Relaxed structures: amorphous Hf73Si22Ta5 oxide

A learned potential made each cell by melting and quenching, and DFT then relaxed it at 0 K.

A cell of the glass, with its volume free (Hf24O67Si7Ta2), relaxed in r2SCAN+rVV10:
100
Lattice="10.7267 0 0 0 10.7267 0 0 0 10.7267" pbc="T T T"
O 2.114 6.824 0.064
O 8.25 9.08 0.055
O 7.389 1.309 0.249
O 0.443 2.143 0.186
O 4.186 5.013 0.238
Hf 6.749 7.69 0.195
Hf 3.239 8.391 0.284
Hf 10.347 9.035 0.379
O 4.31 10.181 0.486
O 4.82 2.224 0.772
O 5.052 7.692 1.246
Si 6.259 1.625 1.337
O 7.767 6.589 1.396
O 1.861 3.734 1.534
O 2.584 1.039 1.582
O 10.657 10.629 1.754
Hf 4.041 3.888 1.866
O 9.606 2.512 2.103
O 10.046 8.206 2.184
O 5.893 0.337 2.291
Hf 0.801 1.722 2.315
O 6.703 2.841 2.306
O 2.963 8.677 2.274
Hf 3.908 10.462 2.481
O 10.577 5.629 2.572
O 5.364 5.188 2.7
O 2.958 5.629 2.869
O 8.408 0.441 2.998
Hf 8.901 6.684 2.971
Hf 4.4 7.176 3.149
O 8.066 4.64 3.482
Ta 1.284 4.958 3.468
Hf 8.226 2.457 3.562
O 3.874 2.923 3.582
Hf 9.958 9.844 3.583
O 5.217 9.086 3.654
Si 6.514 5 3.82
O 0.857 3.205 3.858
O 8.248 8.503 3.905
O 6.581 6.635 4.114
Hf 6.949 10.313 4.093
O 0.837 0.528 4.165
O 3.79 0.315 4.396
O 6.546 1.47 4.625
O 3.445 7.612 4.787
O 0.291 8.658 4.783
O 6.055 4.065 5.058
Hf 4.602 2.073 5.188
O 0.881 5.636 5.234
O 9.182 6.335 5.186
O 8.792 10.624 5.348
O 9.12 2.751 5.487
Hf 4.196 9.264 5.573
Si 1.52 0.564 5.677
Ta 7.54 7.513 5.714
O 6.477 9.06 5.775
O 2.488 1.861 5.948
Hf 0.099 7.399 6.171
Hf 10.051 4.409 6.258
O 2.325 9.981 6.301
O 5.063 0.379 6.628
O 6.657 6.253 6.68
O 0.299 0.519 6.817
Hf 9.002 1.214 6.89
O 4.385 3.284 6.877
O 8.961 8.142 6.98
Hf 6.377 4.234 7.116
O 4.551 8.017 7.08
O 6.918 2.235 7.236
O 0.771 3.498 7.171
O 8.421 4.492 7.55
Hf 2.56 2.953 7.727
O 10.472 5.874 7.699
Si 6.098 0.906 7.766
O 1.26 7.971 7.769
O 7.501 10.716 7.859
Hf 1.367 9.978 8.33
O 2.935 5.219 8.512
O 2.358 1.022 8.566
Si 4.744 8.447 8.557
O 9.36 1.878 8.746
Hf 8.252 9.031 8.699
O 5.59 4.787 8.806
O 3.46 9.346 9.008
O 10.092 9.818 9.026
O 5.221 1.179 9.078
Hf 1.258 6.378 9.126
O 7.658 6.96 9.245
O 6.14 8.996 9.161
Hf 9.054 5.543 9.271
Si 4.283 5.441 9.446
O 4.562 7.108 9.55
O 2.69 3.006 9.888
O 0.498 4.607 9.939
O 10.239 7.168 10.022
Hf 3.617 1.012 10.214
O 1.493 9.507 10.415
O 8.485 4.14 10.472
Hf 9.07 2.314 10.637
Si 1.355 3.471 10.702

A cell of the glass, with its volume free (Hf24O67Si7Ta2), relaxed in r2SCAN+rVV10:
100
Lattice="10.9144 0 0 0 10.9144 0 0 0 10.9144" pbc="T T T"
O 6.595 10.589 0.044
O 1.258 1.4 0.108
O 0.404 6.822 0.102
Si 8.699 3.893 0.176
Hf 5.956 3.096 0.28
O 8.7 5.487 0.309
O 8.224 8.281 0.34
O 3.489 6.103 0.406
Ta 2.228 10.778 0.707
O 1.575 4.203 0.845
O 2.429 8.801 0.965
Hf 4.257 7.941 1.122
O 7.84 3.179 1.374
Hf 7.04 9.422 1.577
Hf 0.401 2.706 1.665
O 4.281 3.397 1.72
O 5.978 1.648 1.925
O 6.379 6.985 1.851
O 10.485 8.945 1.905
O 9.862 1.322 1.993
O 5.143 9.424 2.009
O 3.336 0.885 2.071
Hf 2.837 5.186 2.111
Si 4.489 1.963 2.54
O 1.344 10.493 2.472
O 8.274 10.572 2.544
O 3.46 7.075 2.717
O 1.116 6.231 2.78
Hf 7.93 1.641 2.894
Hf 1.678 8.217 2.861
O 10.621 3.996 3.023
O 8.824 6.477 3.03
Si 7.287 6.873 3.239
Hf 10.251 10.5 3.213
O 1.245 1.995 3.355
O 7.207 8.433 3.661
O 3.133 4.497 3.959
Hf 10.46 6.068 4.098
Hf 2.42 0.444 4.173
O 4.34 1.738 4.155
O 6.992 2.931 4.202
O 0.206 8.136 4.237
O 2.868 9.272 4.171
O 6.656 0.39 4.253
O 6.692 5.888 4.392
O 9.41 1.552 4.478
Hf 0.135 2.979 4.84
O 0.599 10.642 4.891
O 9.245 4.473 4.971
O 9.13 9.985 5.191
O 0.906 4.867 5.286
Si 2.529 5.174 5.287
Ta 7.432 4.432 5.393
O 2.799 6.749 5.36
Hf 7.101 9.537 5.351
Hf 6.008 1.682 5.627
O 1.904 1.984 5.698
O 5.577 3.83 6.037
O 9.973 7.031 6.054
Hf 3.322 8.522 6.056
Hf 10.849 8.97 6.117
O 3.259 10.829 6.12
O 5.33 8.942 6.158
Hf 9.125 0.858 6.454
O 7.743 2.601 6.599
O 3.075 4.44 6.623
O 7.166 0.254 6.672
O 10.325 2.604 6.725
Si 2.757 1.26 6.879
O 7.674 8.315 6.923
O 1.638 8.751 7.008
O 4.224 2.065 7.071
Si 4.4 3.729 7.136
O 7.855 5.055 7.16
O 10.443 10.549 7.464
Hf 8.942 6.811 7.757
O 4.232 7.299 7.857
Hf 8.945 3.445 8.08
Hf 5.925 8.358 8.117
O 1.956 1.163 8.259
O 4.799 4.245 8.578
O 10.037 5.081 8.643
O 5.448 10.188 8.669
O 9.428 1.564 8.791
O 7.196 6.87 8.882
O 9.905 8.08 8.877
Hf 0.24 0.628 9.069
O 2.196 5.384 9.096
Hf 4.065 5.915 9.394
O 7.758 3.444 9.822
O 5.341 1.739 9.947
Si 5.343 0.114 10.035
Hf 0.613 5.134 10.152
O 5.293 7.711 10.252
O 0.596 10.023 10.376
O 3.816 10.672 10.606
O 5.757 5.03 10.797
Hf 7.079 6.562 10.826
O 10.228 3.436 10.871
Hf 10.268 8.421 10.858

A cell of the glass, with its volume free (Hf24O67Si7Ta2), relaxed in r2SCAN+rVV10:
100
Lattice="10.6012 0 0 0 10.6012 0 0 0 10.6012" pbc="T T T"
Hf 8.41 1.144 0.135
O 1.45 4.435 0.056
O 6.432 1.658 0.242
Hf 3.492 4.293 0.207
O 7.411 9.814 0.2
O 8.383 3.3 0.267
O 4.294 0.488 0.711
Hf 10.312 3.764 0.846
Si 8.564 8.797 0.821
O 5.397 3.933 1.129
O 9.689 9.968 1.058
Hf 1.709 6.524 1.154
O 5.078 8.815 1.19
O 3.258 2.53 1.319
O 1.74 0.091 1.39
O 10.373 6.012 1.372
Hf 5.239 1.857 2.022
Hf 3.454 9.666 2.025
O 0.758 2.512 2.136
O 2.834 5.027 2.164
O 8.169 7.928 2.171
O 8.702 1.414 2.318
O 5.761 6.483 2.326
O 2.111 8.133 2.277
Hf 0.084 0.506 2.542
O 9.396 4.236 2.649
O 6.481 10.597 2.772
Hf 6.023 8.259 2.944
O 6.894 3.108 3.075
Hf 2.439 3.228 3.13
Hf 9.47 6.225 3.125
O 3.981 0.617 3.215
Hf 5.697 4.716 3.164
Si 7.838 0.516 3.444
O 4.415 3.072 3.538
O 4.155 8.618 3.691
O 8.985 10.02 3.748
O 0.738 6.652 3.91
O 7.634 5.515 4.032
O 0.811 9.846 3.959
Hf 8.597 3.232 4.231
O 10.226 1.927 4.345
Hf 2.156 8.395 4.488
O 2.135 1.737 4.685
O 1.862 4.279 4.682
O 7.656 1.419 4.767
O 5.075 5.34 4.92
O 10.004 4.861 5.015
O 9.082 7.466 4.957
O 6.614 7.801 5.04
Si 1.117 5.599 5.155
Hf 4.126 0.919 5.277
O 2.696 6.558 5.304
Si 7.71 6.619 5.302
Si 0.75 1.883 5.524
Hf 9.792 9.439 5.532
O 5.73 10.427 5.741
O 3.021 9.783 5.782
Si 4.104 6.027 5.945
O 5.4 2.359 6.074
O 0.813 8.339 6.116
O 0.356 0.537 6.438
O 8.513 3.077 6.412
O 8.166 10.027 6.503
O 7.899 5.623 6.564
O 0.516 3.017 6.679
O 0.769 5.761 6.783
O 4.866 7.222 6.766
Hf 7.084 1.323 6.853
Ta 9.592 4.696 7.019
Hf 6.249 8.888 6.993
O 3.281 1.413 7.086
O 3.688 5.006 7.149
Hf 2.176 10.143 7.618
Hf 4.386 3.119 7.692
O 7.661 7.844 7.882
O 2.644 7.789 8.027
O 6.123 0.007 8.205
Ta 0.758 7.471 8.204
Hf 10.301 1.915 8.314
O 6.299 2.802 8.343
O 9.638 6.354 8.276
O 0.365 9.264 8.353
O 8.497 1.171 8.665
O 9.86 3.845 8.696
O 1.383 1.027 8.783
Hf 4.235 6.707 8.752
Si 8.258 6.89 9.021
O 5.382 8.269 9.022
O 4.88 4.778 9.277
O 3.385 10.211 9.28
O 3.433 2.719 9.439
O 7.408 5.635 9.543
Hf 6.648 3.831 10.042
O 0.999 7.217 9.999
Hf 5.464 10.025 10.021
O 8.853 7.756 10.246
Hf 2.513 1.162 10.419
O 10.372 1.858 10.472
O 3.372 6.391 10.535

A cell of the glass, with its volume free (Hf24O67Si7Ta2), relaxed in r2SCAN+rVV10:
100
Lattice="10.8558 0 0 0 10.8558 0 0 0 10.8558" pbc="T T T"
O 9.262 2.618 0.118
Ta 3.577 0.14 0.161
O 0.066 8.463 0.308
O 1.512 10.804 0.284
O 3.099 1.964 0.498
O 6.989 5.44 0.614
O 8.006 0.426 0.899
O 8.139 8.535 0.921
O 9.786 5.443 1.023
O 1.908 7.048 1.152
Hf 4.076 7.129 1.226
Hf 6.531 9.923 1.243
O 3.37 9.243 1.254
O 5.06 0.633 1.443
Hf 10.064 1.12 1.386
Hf 2.469 3.476 1.491
O 5.833 8.003 1.611
O 0.584 2.672 1.72
O 3.885 5.091 1.726
Hf 1.344 9.352 1.707
Hf 7.47 6.8 1.882
O 10.465 10.232 2.427
Hf 10.205 4.12 2.603
O 2.084 0.348 2.712
O 1.252 5.045 2.68
Si 1.623 6.605 2.727
O 9.153 2.278 2.814
O 3.687 2.832 3.049
O 0.479 7.711 3.038
Hf 5.236 1.509 3.217
O 6.056 6.091 3.232
O 6.284 10.296 3.283
O 6.182 3.279 3.425
O 8.4 4.795 3.364
O 3.087 6.936 3.381
Hf 4.613 4.637 3.631
O 8.368 7.433 3.672
Hf 9.769 8.827 3.928
Si 2.466 0.049 4.214
Hf 8.099 2.864 4.416
O 2.222 9.331 4.387
O 8.614 10.342 4.358
O 4.12 0.421 4.543
O 10.641 3.984 4.529
Si 7.098 10.591 4.687
O 6.733 1.328 4.782
Hf 7.307 5.961 4.85
O 3.041 4.667 5.048
O 4.99 8.121 5.204
Hf 3.039 7.742 5.373
O 2.105 1.01 5.521
O 5.561 5.083 5.47
O 1.334 6.647 5.484
O 9.281 1.818 5.66
Hf 1.123 4.684 5.764
O 10.218 8.575 5.756
O 8.025 4.323 5.868
Si 3.688 1.152 6.051
O 4.264 2.618 6.142
O 6.639 9.904 6.111
O 7.236 7.292 6.348
Si 6.047 8.372 6.383
Hf 4.242 4.547 6.878
O 10.433 5.748 6.927
Si 10.179 1.743 6.965
O 2.151 8.621 7.016
O 0.195 3.182 7.068
O 3.77 6.556 7.1
O 4.192 0.152 7.159
Hf 0.326 7.664 7.171
O 0.174 0.478 7.337
Hf 9.162 4.329 7.511
O 2.278 4.364 7.611
O 5.324 8.577 7.855
O 9.164 2.23 8.203
O 6.613 1.498 8.277
Hf 5.64 10.525 8.504
O 4.957 3.78 8.594
Hf 3.337 7.848 8.604
O 10.658 9.095 8.554
O 7.772 4.799 8.724
Ta 1.212 3.681 9.022
O 1.478 6.928 8.962
Hf 0.943 10.684 9.071
O 1.371 1.89 9.237
Si 5.645 2.493 9.217
O 7.682 10.141 9.192
O 2.932 9.897 9.331
O 10.38 4.54 9.352
O 4.605 1.248 9.578
O 9.44 7.013 9.616
Hf 8.211 1.249 9.759
Hf 9.212 8.941 10.049
O 10.032 0.166 10.219
O 4.115 6.995 10.185
O 6.801 2.782 10.352
O 5.327 9.905 10.43
Hf 8.337 4.415 10.543
Hf 0.289 6.485 10.542
O 1.791 4.517 10.625

A cell of the glass, with its volume free (Hf24O67Si7Ta2), relaxed in r2SCAN+rVV10:
100
Lattice="10.8934 0 0 0 10.8934 0 0 0 10.8934" pbc="T T T"
O 1.591 8.31 0.138
O 1.279 5.752 0.25
O 7.994 9.09 0.327
Si 2.631 9.549 0.336
O 7.343 6.205 0.379
O 7.392 3.341 0.746
O 10.058 7.445 0.662
O 8.054 0.956 0.893
Hf 9.446 10.504 1.025
O 3.796 8.716 1.088
Hf 5.885 4.742 1.191
O 1.98 10.726 1.242
Hf 2.703 6.595 1.423
Hf 10.565 5.517 1.545
O 1.778 2.222 1.724
Hf 8.047 7.626 1.711
O 5.114 3.118 2.001
O 5.646 0.201 2.094
Hf 6.611 1.923 2.145
O 10.353 3.602 2.099
O 4.4 5.866 2.231
O 6.216 7.821 2.459
O 10.521 0.326 2.627
Si 0.987 3.352 2.583
O 1.567 4.868 2.566
O 8.843 9.298 2.746
Hf 4.97 9.426 2.65
O 9.22 6.303 2.83
O 1.564 7.516 2.784
Hf 1.719 0.428 3.169
O 6.835 5.139 3.167
O 3.122 9.748 3.363
O 7.109 2.106 4.03
O 0.902 2.53 4.02
Hf 5.426 6.353 3.992
Hf 9.718 10.291 4.332
O 3.078 1.174 4.415
Hf 2.122 8.358 4.509
O 0.791 9.923 4.48
Hf 8.485 5.383 4.567
O 3.562 6.97 4.64
O 5.548 9.002 4.59
O 9.528 3.636 5.044
O 7.179 7.025 5.032
O 7.673 10.703 5.019
Si 10.719 2.538 5.238
O 10.068 1.077 5.345
Si 6.908 1.263 5.39
O 5.002 5.074 5.495
O 9.8 6.354 5.629
Ta 7.127 8.871 5.613
Si 3.781 0.515 5.686
O 5.382 0.757 5.665
O 9.171 8.866 5.827
O 2.638 3.736 5.942
O 3.193 9.855 5.983
O 1.373 7.27 6.145
Hf 2.891 5.643 6.182
O 7.579 4.747 6.315
O 7.574 1.995 6.642
O 0.267 2.894 6.766
Hf 10.374 7.559 7.04
O 3.175 1.092 7.099
Hf 8.945 3.441 7.191
Hf 5.839 4.857 7.326
O 6.574 9.039 7.325
O 4.253 6.203 7.535
O 0.32 9.63 7.589
Hf 2.221 2.896 7.716
Hf 2.29 10.146 7.837
O 4.647 3.341 7.911
O 1.972 4.992 7.979
O 9.797 5.179 8.078
O 3.197 8.464 8.432
O 1.222 0.993 8.536
O 8.718 7.639 8.592
O 9.419 2.163 8.694
O 6.365 6.357 8.678
Hf 10.254 0.266 8.772
O 7.526 3.935 8.775
O 0.344 7.207 9.025
Ta 4.556 7.359 9.101
O 8.216 0.028 9.171
Hf 7.446 9.092 9.254
Hf 0.54 5.059 9.373
Si 4.803 2.872 9.487
Hf 8.221 5.761 9.452
O 5.951 1.749 9.707
O 3.33 2.267 9.714
O 1.044 3.193 9.671
O 5.611 8.747 9.836
O 2.737 10.492 9.91
Hf 7.84 2.121 10.04
O 10.362 9.53 10.143
O 5.099 4.218 10.318
Si 0.103 8.059 10.38
O 3.789 6.54 10.523
Hf 1.692 1.485 10.632
O 10.605 0.928 10.719
O 9.725 4.995 10.659
